Relaxed crystal structures

K2CaCuF6 (P4/mmm), relaxed in r2SCAN:
{"group": "P4/mmm", "cell": {"a": 5.829, "c": 4.425}, "sites": [["K", "2e", 0, 0.5, 0.5], ["Ca", "1a", 0, 0, 0], ["Cu", "1c", 0.5, 0.5, 0], ["F", "1b", 0, 0, 0.5], ["F", "1d", 0.5, 0.5, 0.5], ["F", "4j", 0.2658, 0.2658, 0]]}

KCu2F5 (I4/mmm), relaxed in r2SCAN:
{"group": "I4/mmm", "cell": {"a": 3.796, "c": 14.521}, "sites": [["K", "2a", 0, 0, 0], ["Cu", "4e", 0, 0, 0.349], ["F", "2b", 0, 0, 0.5], ["F", "8g", 0, 0.5, 0.1516]]}

KCu2F5 (Pmc21), relaxed in r2SCAN:
{"group": "Pmc2_1", "cell": {"a": 3.827, "b": 5.853, "c": 11.317}, "sites": [["K", "2b", 0.5, 0.4762, 0.128], ["Cu", "2a", 0, 0.9555, 0.1252], ["Cu", "2a", 0, 0.5431, 0.8686], ["F", "2a", 0, 0.711, 0.0118], ["F", "2a", 0, 0.2192, 0.216], ["F", "2a", 0, 0.3169, 0.7531], ["F", "2b", 0.5, 0.9748, 0.109], ["F", "2b", 0.5, 0.524, 0.88]]}

KCuF4 (P4/mbm), relaxed in r2SCAN:
{"group": "P4/mbm", "cell": {"a": 5.157, "c": 6.195}, "sites": [["K", "2c", 0, 0.5, 0.5], ["Cu", "2a", 0, 0, 0], ["F", "4e", 0, 0, 0.299], ["F", "4g", 0.316, 0.816, 0]]}

KCuF4 (Cmcm), relaxed in HSE06:
{"group": "Cmcm", "cell": {"a": 3.823, "b": 12.38, "c": 7.458}, "sites": [["K", "4c", 0, 0.7279, 0.25], ["Cu", "4a", 0, 0, 0], ["F", "4b", 0, 0.5, 0], ["F", "4c", 0, 0.9669, 0.25], ["F", "8f", 0, 0.1463, 0.0436]]}

KCu2F7 (Immm), relaxed in r2SCAN:
{"group": "Immm", "cell": {"a": 3.782, "b": 19.419, "c": 7.383}, "sites": [["K", "4g", 0, 0.2644, 0], ["Cu", "8l", 0, 0.0935, 0.2502], ["F", "8l", 0, 0.1867, 0.2941], ["F", "8l", 0, 0.4047, 0.2472], ["F", "4h", 0, 0.0731, 0.5], ["F", "4g", 0, 0.1164, 0], ["F", "4i", 0, 0, 0.1909]]}

KCuF4 (P21/c), relaxed in r2SCAN:
{"group": "P2_1/c", "cell": {"a": 6.144, "b": 5.193, "c": 5.102, "beta": 91.45}, "sites": [["K", "2d", 0.5, 0, 0.5], ["Cu", "2a", 0, 0, 0], ["F", "4e", 0.2964, 0.0556, -0.0076], ["F", "4e", 0.951, 0.3111, 0.1864]]}

KCuF4 (P-62m), relaxed in r2SCAN:
{"group": "P-62m", "cell": {"a": 8.869, "c": 3.773}, "sites": [["K", "3g", 0.5737, 0, 0.5], ["Cu", "3f", 0.2379, 0, 0], ["F", "3f", 0.8166, 0, 0], ["F", "3g", 0.2362, 0, 0.5], ["F", "6j", 0.468, 0.1703, 0]]}
